Relaxed structures: Fd-3m MgAl2O4(100) on Pm-3m Mg3NF3(100)

1 cell of MgAl2O4(100) on 2 of Mg3NF3(100), with [01-1] along [011]; the film is strained by +3.7% and +3.7% in the plane and −4.2% along its normal. The learned potential PET-MAD placed the film on the substrate, for up to three pairs of terminations. DFT then relaxed up to 6 Å on each side of the interface, with the rest of the substrate held and the rest of the film rigid, and the same atoms of each slab alone.

The interface (18 Al, 30 F, 39 Mg, 10 N and 36 O atoms), relaxed in r2SCAN+rVV10:
133
Lattice="4.1812 4.1812 0 -4.1812 4.1812 0 0 0 53.76" pbc="T T F"
F -0.005 2.088 7.414
F -2.097 4.179 7.413
F 2.084 4.179 7.413
F -0.005 6.27 7.414
Mg 2.087 2.087 7.483
Mg 2.087 6.268 7.483
Mg -0.003 2.087 9.51
N 2.087 2.088 9.536
Mg -2.096 4.179 9.508
F -0.003 4.179 9.548
Mg 2.085 4.179 9.508
F 4.178 4.179 9.548
Mg -0.004 6.269 9.51
N 2.087 6.269 9.536
F -0.002 2.089 11.627
Mg 2.089 2.089 11.627
F -2.094 4.18 11.628
F 2.087 4.18 11.628
F -0.002 6.271 11.627
Mg 2.089 6.271 11.627
F 0 0 13.723
N -2.091 2.091 13.723
Mg 0 2.091 13.723
N 2.091 2.091 13.723
Mg -2.091 4.181 13.723
F 0 4.181 13.723
Mg 2.091 4.181 13.723
Mg 0 6.272 13.723
Mg -2.091 2.091 15.814
F 0 2.091 15.814
Mg 2.091 2.091 15.814
F -2.091 4.181 15.814
F 2.091 4.181 15.814
F 0 6.272 15.814
F 0 0 17.904
N -2.091 2.091 17.904
Mg 0 2.091 17.904
N 2.091 2.091 17.904
Mg -2.091 4.181 17.904
F 0 4.181 17.904
Mg 2.091 4.181 17.904
Mg 0 6.272 17.904
Mg -2.091 2.091 19.995
F 0 2.091 19.995
Mg 2.091 2.091 19.995
F -2.091 4.181 19.995
F 2.091 4.181 19.995
F 0 6.272 19.995
Mg 0.004 2.091 22.1
N 2.092 2.093 22.092
Mg -2.092 4.186 22.079
F -0.001 4.183 22.091
Mg 2.089 4.178 22.078
F 4.18 4.18 22.094
Mg -0.004 6.272 22.126
N 2.088 6.272 22.102
Mg -2.042 2.086 24.191
F 0.024 2.089 24.153
Mg 2.054 2.099 24.207
F -2.091 4.219 24.187
F 2.082 4.151 24.203
F -0.039 6.263 24.233
Mg -2.099 4.138 26.162
Mg 2.074 4.22 26.2
N -2.081 2.097 26.272
F -0.006 4.16 26.343
F 4.168 4.172 26.302
N 2.061 2.09 26.424
Mg 0.058 6.258 26.463
Mg -0.083 2.062 26.694
Al -2.002 6.215 28.363
O -0.273 6.224 28.398
O 0.437 1.837 28.601
Mg 0.914 6.961 29.618
O 2.183 2.239 30.339
Al 0.171 2.072 30.38
O -1.798 1.856 30.518
O 0.408 3.95 30.518
O -0.017 0.034 30.574
Al 2.215 4.092 30.698
Mg -0.845 5.151 31.396
O 0.047 1.891 32.332
Al -1.884 2.063 32.434
Al -3.979 4.15 32.432
O -2.037 4.003 32.469
O 2.432 4.288 32.479
O 0.335 6.364 32.467
Mg 1.2 3.074 33.398
O -2.035 2.198 34.303
O -3.851 4.005 34.303
Al -1.898 4.146 34.358
O 0.056 4.289 34.414
O -1.76 6.096 34.413
Al 0.193 6.237 34.358
Mg -0.852 1.01 35.323
O -1.756 4.284 36.234
O 0.051 6.101 36.234
O 0.334 2.194 36.343
O 2.142 4.009 36.344
Al 0.193 4.147 36.289
Al -1.898 6.237 36.289
Mg -2.943 3.101 37.256
Al 0.193 2.056 38.22
O 2.146 2.198 38.165
O 0.33 4.005 38.164
Al 2.283 4.146 38.22
O 0.056 0.108 38.275
O -1.76 1.914 38.275
Mg -0.853 5.192 39.184
O 0.051 1.919 40.096
O 2.425 4.284 40.096
Al -1.898 2.056 40.151
O -2.039 4.009 40.206
Al -3.988 4.147 40.151
O 0.334 6.375 40.205
Mg 1.195 3.14 41.104
O -2.036 2.19 42.043
O -3.859 4 42.013
O -1.709 6.173 42.042
Al -1.908 4.166 42.063
Al 0.228 6.242 42.108
O 0.032 4.31 42.186
Mg 3.229 5.067 43.054
Al -1.908 6.337 43.833
O -1.839 4.431 43.873
O 0.376 2.057 44.01
Al 0.073 4.157 44.136
O 0.024 6.154 44.098
O 1.973 3.947 44.15
Mg -2.766 3.405 45.276
Al -0.031 1.846 45.737
O -0.763 3.374 45.844
O -3.777 4.566 46.363

The strained slab of Fd-3m MgAl2O4(100) alone (18 Al, 9 Mg and 36 O atoms), relaxed in r2SCAN+rVV10:
63
Lattice="4.1812 4.1812 0 -4.1812 4.1812 0 0 0 32" pbc="T T F"
O -0.257 6.47 6.879
O 0.927 1.146 7.411
Al -1.717 6.039 7.503
Mg -3.267 3.298 7.95
Al 0.17 1.941 9.113
O 0.39 3.839 9.098
O -1.822 1.891 9.16
O -1.907 6.423 9.239
Al 2.18 4.14 9.419
O 4.085 4.206 9.377
Mg -0.732 5.097 10.188
O 0.023 1.897 11.063
Al -1.909 2.095 11.144
O -2.038 4.013 11.207
Al -4.012 4.139 11.187
O 2.346 4.335 11.208
O 0.332 6.372 11.239
Mg 1.192 3.062 12.147
O -2.041 2.203 13.049
O -3.857 4.01 13.048
Al -1.904 4.152 13.104
Al 0.187 6.242 13.104
O 0.051 4.294 13.159
O -1.766 6.101 13.159
Mg -0.858 1.016 14.068
Al 0.187 4.152 15.035
O -1.762 4.289 14.979
O 0.045 6.106 14.979
Al -1.904 6.242 15.035
O 0.328 2.199 15.089
O 2.136 4.014 15.09
Mg -2.949 3.106 16.002
O 2.141 2.203 16.91
O 0.325 4.01 16.91
O 0.051 0.113 17.021
O -1.766 1.919 17.02
Al 0.187 2.061 16.965
Al 2.277 4.152 16.965
Mg -0.858 5.197 17.93
O 0.045 1.925 18.841
O 2.419 4.289 18.841
Al -1.904 2.061 18.896
Al -3.994 4.152 18.896
O -2.045 4.014 18.951
O 0.328 6.38 18.951
Mg 1.189 3.146 19.85
O -2.042 2.195 20.788
O -3.865 4.005 20.759
Al -1.914 4.171 20.809
O -1.715 6.178 20.787
O 0.026 4.315 20.932
Al 0.222 6.247 20.853
Mg 3.223 5.072 21.799
O -1.845 4.436 22.619
Al -1.914 6.342 22.578
O 0.37 2.062 22.755
O 0.018 6.159 22.843
O 1.968 3.953 22.896
Al 0.067 4.162 22.881
Mg -2.772 3.41 24.021
Al -0.037 1.851 24.483
O -0.769 3.38 24.589
O -3.783 4.571 25.109

The interface (18 Al, 30 F, 39 Mg, 10 N and 36 O atoms), relaxed in r2SCAN+rVV10:
133
Lattice="4.1812 4.1812 0 -4.1812 4.1812 0 0 0 53.76" pbc="T T F"
F -0.005 4.178 7.428
F 4.177 4.178 7.428
Mg -0.005 2.087 7.638
Mg -2.096 4.178 7.638
Mg 2.086 4.178 7.638
Mg -0.005 6.269 7.638
N 2.085 2.088 7.676
N 2.085 6.269 7.676
F -0.003 2.087 9.775
Mg 2.087 2.088 9.768
F -2.095 4.179 9.776
F 2.086 4.179 9.776
F -0.003 6.269 9.775
Mg 2.087 6.269 9.768
F 0 0 11.882
Mg -0.001 2.089 11.87
N 2.09 2.089 11.877
Mg -2.091 4.18 11.869
F 0 4.181 11.882
Mg 2.09 4.18 11.869
Mg -0.001 6.27 11.87
N 2.09 6.271 11.877
Mg -2.091 2.091 13.972
F 0 2.091 13.972
Mg 2.091 2.091 13.972
F -2.091 4.181 13.972
F 2.091 4.181 13.972
F 0 6.272 13.972
F 0 0 16.063
N -2.091 2.091 16.063
Mg 0 2.091 16.063
N 2.091 2.091 16.063
Mg -2.091 4.181 16.063
F 0 4.181 16.063
Mg 2.091 4.181 16.063
Mg 0 6.272 16.063
Mg -2.091 2.091 18.153
F 0 2.091 18.153
Mg 2.091 2.091 18.153
F -2.091 4.181 18.153
F 2.091 4.181 18.153
F 0 6.272 18.153
F 0 0 20.244
N -2.091 2.091 20.244
Mg 0 2.091 20.244
N 2.091 2.091 20.244
Mg -2.091 4.181 20.244
F 0 4.181 20.244
Mg 2.091 4.181 20.244
Mg 0 6.272 20.244
Mg -2.091 2.09 22.345
F 0 2.088 22.345
F -2.09 4.178 22.348
F 2.091 4.178 22.346
Mg -2.09 6.266 22.346
F 0.001 6.271 22.345
Mg 0.008 2.088 24.418
F 0.002 4.184 24.437
Mg -0.004 6.273 24.421
N 2.092 6.266 24.445
F 0.002 8.356 24.449
Mg -2.085 4.181 24.485
Mg 2.089 4.169 24.469
N -2.09 6.267 24.454
Mg -1.954 2.044 26.513
F -2.042 4.195 26.512
F 2.077 4.17 26.502
F 0.005 2.098 26.605
Mg 1.967 2.085 26.589
F -0.033 6.342 26.652
O 1.758 6.362 28.408
Al 0.053 6.423 28.47
O -1.676 6.245 28.554
Mg -1.265 3.129 29.515
Al 2.145 2.351 30.32
O 0.011 6.708 30.334
O 0.18 2.157 30.453
O 2.394 4.209 30.485
O -2.224 4.507 30.526
Al 0.01 0.212 30.653
Mg 1.175 5.436 31.364
O 2.031 2.177 32.281
O 0.232 0.407 32.431
Al 0.105 2.362 32.386
O -1.851 2.479 32.427
O -0.047 4.298 32.42
Al -1.994 4.443 32.385
Mg 3.188 3.363 33.346
Al -1.997 2.349 34.312
O -0.044 2.492 34.257
O -1.86 4.299 34.256
Al 0.093 4.44 34.312
O 2.047 4.583 34.367
O 0.231 6.389 34.367
Mg 1.139 1.304 35.277
O -2.139 2.213 36.188
Al 2.184 4.44 36.243
O 0.235 4.578 36.188
Al 0.093 6.53 36.243
O -0.048 0.121 36.298
O 2.325 2.488 36.297
Mg -0.952 3.395 37.21
O 2.321 4.299 38.118
O -0.044 6.673 38.118
Al 0.093 0.259 38.174
O 0.231 2.208 38.229
Al 2.184 2.349 38.174
O -2.134 4.583 38.229
Mg 1.139 5.485 39.138
O 0.235 0.397 40.049
O 2.042 2.213 40.049
Al 0.093 2.349 40.105
Al -1.997 4.44 40.105
O -1.856 2.488 40.159
O -0.048 4.303 40.16
Mg 3.186 3.434 41.058
O -0.045 2.484 41.997
O -1.868 4.294 41.967
Al 0.083 4.459 42.017
O 0.282 6.467 41.995
Al -1.962 2.354 42.061
O 2.023 4.604 42.14
Mg 1.039 1.18 43.008
O 0.152 4.725 43.827
Al 0.083 6.63 43.787
O -1.815 6.532 43.963
O -2.167 2.266 44.052
O 3.965 4.241 44.104
Al 2.064 4.45 44.09
Mg -0.775 3.698 45.23
Al 1.96 2.139 45.691
O 1.228 3.668 45.798
O -1.786 4.86 46.317
